Relaxed structures: amorphous C85Si15 at 3.053 g/cm³

A learned potential made each cell by melting and quenching, and DFT then relaxed it at 0 K.

A cell of the glass, at a fixed density (C85Si15), relaxed in r2SCAN+rVV10:
100
Lattice="9.2225 0 0 0 9.2225 0 0 0 9.2225" pbc="T T T"
C 4.929 5.495 0.027
C 5.089 8.508 0.114
C 8.565 8.527 0.061
C 5.775 2.052 0.192
C 7.077 2.461 0.225
C 2.3 7.586 0.164
C 2.923 2.166 0.41
Si 4.102 7.053 0.486
Si 0.233 4.722 0.579
C 2.33 9.014 0.639
Si 6.601 5.901 0.906
Si 1.137 2.025 1.08
Si 1.364 6.493 1.406
C 5.667 8.76 1.359
C 7.608 2.66 1.549
C 8.179 8.381 1.482
C 5.191 2.034 1.597
C 3.62 2.296 1.777
Si 4.439 4.868 1.758
C 1.934 0.338 1.936
C 8.773 3.564 1.918
C 6.629 7.7 1.854
C 6.204 4.549 2.244
C 0.097 7.601 2.217
Si 8.222 0.869 2.297
C 6.28 2.979 2.264
C 3.275 3.669 2.267
C 4.026 6.559 2.304
C 5.465 0.668 2.359
C 2.95 1.187 2.723
C 2.591 6.566 2.754
C 1.19 8.652 2.877
C 6.722 0.89 3.293
C 8.773 3.83 3.297
C 4.193 0.462 3.388
C 6.355 7.526 3.39
C 8.775 6.999 3.483
C 4.802 7.153 3.495
C 2.352 7.84 3.527
C 6.497 2.463 3.667
C 6.625 4.911 3.655
C 0.211 0.203 3.752
Si 2.343 3.725 3.781
C 2.115 1.841 3.915
C 7.299 6.369 3.855
C 3.822 8.276 3.961
C 7.524 3.571 4.112
C 0.587 4.482 4.131
C 2.098 6.538 4.203
C 6.944 8.865 4.236
C 0.592 6.078 4.252
C 8.534 8.362 4.394
C 0.798 1.298 4.505
C 5.376 4.976 4.547
C 4.586 6.052 4.483
C 4.374 1.366 4.598
C 5.345 2.483 4.6
C 2.978 1.524 5.112
C 4.889 3.778 5.285
C 7.561 6.294 5.299
C 3.335 6.366 5.282
C 7.917 3.692 5.54
C 3.311 3.938 5.469
C 9.082 6.312 5.527
C 3.769 7.874 5.541
C 6.47 0.123 5.646
C 5.483 1.354 5.634
C 0.225 4.038 5.629
C 0.496 1.621 5.818
C 9.025 7.763 5.821
C 2.765 2.648 6.073
Si 2.592 9.151 6.14
C 1.126 2.884 6.329
C 3.077 5.265 6.36
C 0.27 5.281 6.505
C 6.897 6.757 6.548
Si 5.392 8.063 6.517
C 0.919 8.505 6.508
C 7.059 3.796 6.631
C 5.547 3.584 6.698
C 7.635 0.123 6.767
C 0.038 0.562 6.768
C 5.099 2.113 6.941
C 7.956 7.808 6.977
C 1.677 5.472 7.152
C 3.566 2.157 7.287
Si 7.772 5.247 7.441
C 3.334 0.673 7.716
C 7.077 1.048 7.759
Si 4.351 4.565 7.832
Si 1.291 7.196 7.892
Si 1.482 3.786 8.028
C 4.814 0.034 8.08
C 5.653 1.286 8.1
C 7.846 2.01 8.351
C 3.202 3.107 8.437
C 8.628 7.351 8.44
Si 0.031 0.927 8.604
C 2.764 0.814 9.04
C 8.117 5.95 9.069

A cell of the glass, at a fixed density (C85Si15), relaxed in r2SCAN+rVV10:
100
Lattice="9.2225 0 0 0 9.2225 0 0 0 9.2225" pbc="T T T"
C 8.994 0.512 0.209
C 3.071 3.818 0.208
Si 0.281 6.836 0.221
C 1.706 1.933 0.488
C 6.229 6.09 0.455
C 5.569 4.715 0.683
C 7.795 8.793 0.662
Si 8.732 4.457 0.752
C 1.055 0.728 0.924
Si 6.009 1.95 0.856
Si 8.263 2.087 1.146
C 2.631 2.779 1.202
C 6.507 0.114 1.277
Si 1.777 4.638 1.429
C 8.037 7.447 1.5
C 6.579 6.931 1.702
Si 3.465 0.37 1.75
C 5.819 8.258 1.766
Si 3.518 6.51 1.896
C 1.688 9.195 1.877
C 5.553 4.328 2.132
C 5.348 2.867 2.334
Si 1.503 7.457 2.313
C 4.47 8.19 2.305
C 8.275 4.705 2.588
Si 3.623 2.472 2.783
C 8.753 7.253 2.788
C 4.735 5.458 2.94
C 8.368 1.526 3.026
C 6.787 4.753 2.965
C 6.225 6.173 3.01
C 8.976 5.873 3.147
C 1.714 4.462 3.313
Si 0.008 3.201 3.599
C 9.132 0.428 3.738
C 6.998 1.419 3.688
C 5.91 2.491 3.716
C 2.972 3.884 3.976
C 0.998 5.594 4.014
C 8.7 8.198 3.99
C 1.687 6.986 4.149
Si 4.565 7.979 4.08
C 6.58 0.3 4.289
C 6.507 3.819 4.271
C 6.264 6.997 4.269
C 4.569 1.692 4.408
C 4.196 4.977 4.398
C 7.285 8.241 4.635
C 5.167 0.364 4.735
C 0.904 0.776 4.676
C 7.88 3.619 4.844
C 1.125 2.215 4.875
C 0.584 7.67 4.946
C 3.006 7.28 4.965
C 2.437 3.042 5.135
C 5.515 4.581 5.15
C 6.186 5.981 5.412
C 1.284 8.86 5.392
C 0.54 5.218 5.484
C 3.75 6.106 5.593
C 3.604 2.111 5.653
C 8.38 4.684 5.731
C 1.461 3.932 6.064
C 0.39 6.677 6.113
C 2.459 8.345 6.075
C 5.135 0.148 6.222
C 0.521 2.689 6.228
C 8.355 3.246 6.232
C 7.389 8.204 6.202
C 7.416 5.682 6.28
C 5.222 6.671 6.298
C 4.769 2.512 6.446
C 5.199 3.885 6.595
Si 3.395 0.505 6.742
C 8.191 6.936 6.682
C 5.825 8.119 6.673
C 5.589 1.423 6.843
C 3.177 5.451 6.922
C 6.946 1.465 7.233
C 7.392 2.786 7.203
C 2.204 4.409 7.159
C 7.785 0.184 7.325
Si 1.909 6.996 7.369
C 0.649 1.812 7.477
C 6.382 3.785 7.592
C 4.417 4.891 7.579
C 6.794 5.22 7.572
C 5.415 5.953 7.567
C 9.08 0.738 7.92
C 8.103 7.078 8.186
C 5.858 8.194 8.208
C 2.216 3.618 8.27
C 1.47 2.428 8.437
C 7.334 8.387 8.472
C 5.342 6.864 8.705
Si 4.415 0.318 8.792
C 7.47 5.799 8.777
C 5.726 3.487 8.961
C 4.421 4.266 8.993
Si 3.536 7.323 9.045

A cell of the glass, at a fixed density (C85Si15), relaxed in r2SCAN+rVV10:
100
Lattice="9.2225 0 0 0 9.2225 0 0 0 9.2225" pbc="T T T"
Si 1.233 1.409 0.163
C 4.317 5.632 0.219
C 2.884 5.314 0.338
C 7.248 6.008 0.345
C 6.193 1.337 0.36
Si 6.832 3.018 0.357
C 2.577 3.87 0.387
C 0.077 8.061 0.36
Si 3.554 1.327 0.469
C 1.202 3.26 0.604
C 7.798 8.293 0.681
Si 5.03 4.062 0.867
C 0.89 6.854 0.998
C 2.982 8.131 0.996
C 8.221 5.049 1.058
C 6.992 7.267 1.071
C 0.498 0.082 1.195
C 3.555 3.078 1.24
C 9.212 5.904 1.748
C 3.818 9.19 1.715
C 6.164 0.901 1.767
Si 8.016 0.545 1.864
C 7.666 3.778 1.86
C 1.941 7.58 1.905
Si 4.813 6.234 1.969
C 0.862 3.122 2.068
C 8.676 2.663 2.23
C 6.006 7.56 2.163
C 5.283 8.914 2.178
C 1.148 8.738 2.448
C 5.391 4.613 2.635
C 3.157 0.757 2.808
C 3.245 3.276 2.757
C 1.791 3.453 3.037
C 6.589 3.89 2.97
C 3.35 5.864 2.95
C 2.264 6.665 3.013
C 1.884 0.569 3.143
C 0.052 5.833 3.066
Si 5.644 1.616 3.389
C 3.806 1.935 3.433
C 3.996 4.509 3.384
C 8.015 8.658 3.442
C 6.702 7.892 3.599
C 0.3 8.171 3.608
C 0.988 6.724 3.798
C 5.54 9.006 3.829
Si 8.326 2.183 4.009
C 6.641 2.915 3.972
C 8.549 5.032 4.014
C 1.159 1.162 4.228
C 1.432 3.624 4.534
C 9.159 3.809 4.585
C 8.096 0.351 4.686
C 4.223 4.347 4.83
C 6.78 6.888 4.837
C 0.393 9.2 4.76
C 3.457 1.969 4.936
C 7.665 5.621 4.921
C 4.563 8.775 4.923
C 5.339 6.474 5.025
C 1.864 2.188 5.082
C 1.156 6.236 5.176
C 4.096 3.171 5.505
C 1.664 4.936 5.535
C 5.08 5.187 5.523
C 4.434 7.492 5.46
C 3.908 0.63 5.695
C 7.289 9.105 5.844
C 8.533 3.654 5.859
C 0.68 8.569 6.011
C 7.722 4.77 6.058
C 0.789 7.164 6.119
C 7.001 7.767 6.085
C 2.989 0.238 6.804
C 6.951 0.889 6.829
C 4.697 3.291 6.847
C 5.461 4.622 6.846
C 3.829 7.264 6.755
Si 1.89 1.703 6.88
C 1.905 4.802 6.916
Si 5.225 1.495 7.003
Si 8.191 2.265 7.049
C 7.01 4.783 7.343
C 0.326 9.065 7.279
C 0.523 6.817 7.441
C 6.58 7.335 7.479
C 3.162 8.217 7.516
C 0.364 1.249 7.732
Si 2.958 3.51 7.686
Si 4.878 6.194 7.769
C 1.138 5.628 7.954
C 7.66 3.622 8.123
C 7.097 6.095 8.169
C 0.285 7.993 8.152
Si 6.626 9.046 8.418
C 5.025 0.912 8.688
Si 9.202 4.323 8.902
C 2.728 7.742 8.906
C 1.933 6.332 9.142

A cell of the glass, at a fixed density (C85Si15), relaxed in r2SCAN+rVV10:
100
Lattice="9.2225 0 0 0 9.2225 0 0 0 9.2225" pbc="T T T"
C 1.59 8.761 0.026
Si 5.744 3.171 0.133
C 1.304 3.312 0.135
C 2.711 7.712 0.155
C 7.159 7.786 0.151
C 4.13 8.047 0.295
C 3.963 3.379 0.366
Si 4.497 0.679 0.531
C 6.256 1.442 0.462
C 7.613 5.119 0.615
C 6.152 4.906 0.884
C 1.084 6.142 1.024
C 2.379 6.632 1.048
C 4.649 6.827 1.064
C 8.762 8.95 1.297
C 0.98 9.057 1.364
C 1.812 3.187 1.459
C 3.239 3.152 1.516
C 6.877 7.718 1.532
Si 7.699 1.457 1.713
C 3.465 6.172 1.815
C 8.313 5.301 1.892
C 0.461 5.713 2.147
C 5.685 7.08 2.119
C 7.915 8.318 2.256
C 4.101 0.951 2.429
C 5.999 5.414 2.373
C 4.075 2.438 2.525
C 1.534 9.049 2.582
C 1.05 2.864 2.677
C 2.997 9.134 2.748
C 9.147 2.064 2.836
C 3.538 5.19 2.827
C 7.377 5.365 2.874
C 5.097 3.184 3.127
C 4.927 4.71 3.232
C 6.574 1.173 3.336
C 5.137 8.02 3.313
C 5.209 0.415 3.374
C 3.611 8.053 3.352
C 1.074 5.844 3.565
C 6.303 2.612 3.69
C 8.194 8.396 3.707
C 2.366 4.862 3.802
C 0.661 8.583 3.825
C 1.657 3.422 3.975
C 7.62 0.568 4.263
C 8.878 1.514 4.255
C 7.722 5.68 4.259
C 1.399 7.337 4.321
C 7.197 3.345 4.475
C 0.009 5.319 4.573
C 7.405 7.202 4.62
C 2.885 7.674 4.595
C 2.528 2.376 4.734
C 5.818 7.548 4.682
C 0.776 0.54 4.814
C 2.165 1.029 4.899
C 8.541 2.846 4.931
C 0.45 3.877 4.928
C 5.308 4.983 4.86
C 4.643 0.506 4.977
C 6.814 4.68 5.049
C 4.965 6.392 5.137
C 2.932 5.103 5.26
C 3.757 2.802 5.353
C 3.554 6.53 5.366
C 3.168 9.169 5.368
C 5.652 8.824 5.576
C 6.978 0.336 5.669
C 4.707 1.875 5.688
C 4.109 4.245 5.667
Si 0.426 6.665 5.796
C 7.966 7.357 6.032
Si 1.56 4.387 6.5
C 7.808 8.701 6.521
C 6.901 1.52 6.61
C 5.746 2.302 6.568
Si 0.292 9.215 6.741
Si 8.463 2.526 6.781
C 3.149 8.87 6.882
Si 7.27 4.561 7.019
C 4.465 4.322 7.221
C 1.392 6.064 7.184
C 5.709 3.516 7.449
Si 3.029 6.917 7.432
Si 4.997 8.565 7.381
C 0.648 1.562 7.576
Si 6.387 6.777 8.029
Si 6.878 0.433 8.207
Si 2.422 0.88 8.16
C 2.046 3.728 8.215
C 4.156 5.438 8.173
C 3.412 4.064 8.437
C 0.37 8.233 8.427
C 7.99 5.449 8.516
Si 0.34 6.375 8.577
Si 9.015 2.362 9.063
C 5.225 5.843 9.216
C 8.346 8.582 9.19

A cell of the glass, at a fixed density (C85Si15), relaxed in r2SCAN+rVV10:
100
Lattice="9.2225 0 0 0 9.2225 0 0 0 9.2225" pbc="T T T"
Si 6.547 0.726 0.136
C 8.04 1.823 0.191
C 6.822 7.273 0.2
C 3.446 5.462 0.365
C 2.408 0.505 0.455
C 2.091 3.216 0.611
C 2.161 4.595 0.624
Si 7.788 4.752 0.552
C 9.213 0.928 0.711
C 0.085 8.562 0.935
C 8.106 3.044 1.073
C 2.312 7.314 1.141
C 4.336 6.178 1.28
C 1.642 8.633 1.256
C 3.85 7.491 1.38
C 3.177 1.349 1.463
C 2.866 2.627 1.669
C 6.936 7.698 1.734
C 4.573 8.621 1.651
C 6.028 9.01 1.767
C 0.207 1.559 2.046
Si 5.292 3.875 1.987
C 5.36 5.706 2.019
Si 9.105 5.811 2.003
C 8.446 7.775 2.001
C 9.069 2.932 2.054
C 1.583 6.554 2.231
C 4.023 0.559 2.402
C 3.527 3.582 2.634
C 6.166 6.658 2.797
C 1.632 8.963 2.769
C 0.303 4.063 2.939
Si 2.139 4.898 2.87
C 5.602 0.685 3.096
C 0.693 0.899 3.116
C 6.53 3.138 3.164
C 1.263 7.605 3.323
C 2.952 0.185 3.436
C 8.9 7.709 3.482
C 6.355 1.895 3.687
C 7.101 5.837 3.796
C 8.508 6.312 3.873
C 5.151 7.538 3.854
C 7.218 4.176 4.039
C 3.926 3.31 4.055
C 2.483 1.424 4.235
C 1.158 1.713 4.236
C 5.661 8.88 4.239
C 3.451 8.242 4.286
C 8.834 4.042 4.35
C 2.759 5.843 4.534
C 2.238 7.333 4.511
C 8.422 8.622 4.542
C 4.763 4.365 4.679
C 3.429 2.327 4.782
C 4.183 5.588 4.757
C 9.197 5.565 4.803
C 7.011 8.901 5.009
C 5.171 6.645 5.064
C 0.353 2.723 5.202
C 6.204 4.372 5.209
C 6.493 5.896 5.226
Si 6.84 1.475 5.51
C 4.173 8.727 5.508
C 0.218 8.758 5.505
C 1.324 7.718 5.738
Si 2.016 5.077 6.012
C 0.615 6.334 6.013
C 8.639 1.78 6.177
C 1.201 3.476 6.195
C 4.845 7.613 6.184
C 0.163 0.519 6.462
Si 3.601 2.001 6.51
C 7.183 6.381 6.54
C 3.268 0.2 6.579
Si 6.567 8.085 6.668
C 5.459 1.966 6.906
C 8.685 6.399 7.028
C 2.092 8.411 6.981
Si 6.433 3.746 7.081
C 4.158 6.889 7.252
C 2.154 3.073 7.366
C 2.707 4.509 7.626
C 6.326 5.628 7.573
C 4.817 5.776 7.645
C 0.937 0.093 7.666
Si 8.45 2.764 7.761
C 2.982 7.462 7.917
Si 9.219 4.909 7.97
Si 8.875 8.001 8.348
Si 3.768 0.023 8.421
C 5.151 1.453 8.417
C 4.027 4.74 8.38
C 7.029 8.431 8.439
C 1.512 2.546 8.649
C 1.667 5.265 8.615
C 1.246 1.092 8.894
Si 5.174 3.284 8.987
C 6.74 5.981 8.969
C 2.455 6.557 9
